Relaxed structures: F-43m CdS(110) on Pbcn MgTe2O5(001)

3 cells of CdS(110) on 1 of MgTe2O5(001), with [1-1-2] along [100]; the film is strained by +4.3% and +0.5% in the plane and −2.4% along its normal. The learned potential PET-MAD placed the film on the substrate, for up to three pairs of terminations. DFT then relaxed up to 6 Å on each side of the interface, with the rest of the substrate held and the rest of the film rigid, and the same atoms of each slab alone.

The strained slab of F-43m CdS(110) alone (33 Cd and 33 S atoms), relaxed in r2SCAN+rVV10:
66
Lattice="7.2171 0 0 0 10.5865 0 0 0 33.6" pbc="T T F"
S 3.142 1.424 6.598
S 5.548 4.956 6.597
S 0.74 8.481 6.596
Cd 1.038 0.268 7.205
Cd 3.443 3.797 7.205
Cd 5.851 7.329 7.205
Cd 4.343 0.541 8.622
Cd 6.749 4.071 8.622
Cd 1.937 7.599 8.623
S 6.704 1.499 8.752
S 1.896 5.028 8.753
S 4.299 8.556 8.752
S 3.107 1.499 10.71
S 5.513 5.03 10.71
S 0.701 8.558 10.711
Cd 0.732 0.541 10.788
Cd 3.139 4.07 10.789
Cd 5.544 7.6 10.788
Cd 4.313 0.573 12.754
S 6.688 1.525 12.752
Cd 6.719 4.102 12.754
S 1.876 5.054 12.752
Cd 1.908 7.631 12.754
S 4.282 8.583 12.752
Cd 0.705 0.573 14.777
S 3.079 1.525 14.775
Cd 3.111 4.102 14.777
S 5.485 5.054 14.775
Cd 5.516 7.631 14.777
S 0.673 8.583 14.775
Cd 4.313 0.573 16.8
S 6.688 1.525 16.798
Cd 6.719 4.102 16.8
S 1.876 5.054 16.798
Cd 1.908 7.631 16.8
S 4.282 8.583 16.798
Cd 0.705 0.573 18.823
S 3.079 1.525 18.821
Cd 3.111 4.102 18.823
S 5.485 5.054 18.821
Cd 5.516 7.631 18.823
S 0.673 8.583 18.821
Cd 4.313 0.573 20.846
S 6.688 1.525 20.843
Cd 6.719 4.102 20.846
S 1.876 5.054 20.843
Cd 1.908 7.631 20.846
S 4.282 8.583 20.843
Cd 0.732 0.542 22.808
Cd 3.138 4.071 22.808
Cd 5.544 7.6 22.808
S 3.106 1.5 22.889
S 5.512 5.029 22.889
S 0.701 8.558 22.889
S 6.708 1.498 24.846
S 1.897 5.027 24.846
S 4.302 8.556 24.846
Cd 4.344 0.542 24.978
Cd 6.75 4.071 24.978
Cd 1.938 7.599 24.978
Cd 1.04 0.272 26.393
Cd 3.446 3.801 26.393
Cd 5.852 7.33 26.393
S 3.148 1.426 27.004
S 5.554 4.955 27.004
S 0.742 8.484 27.004
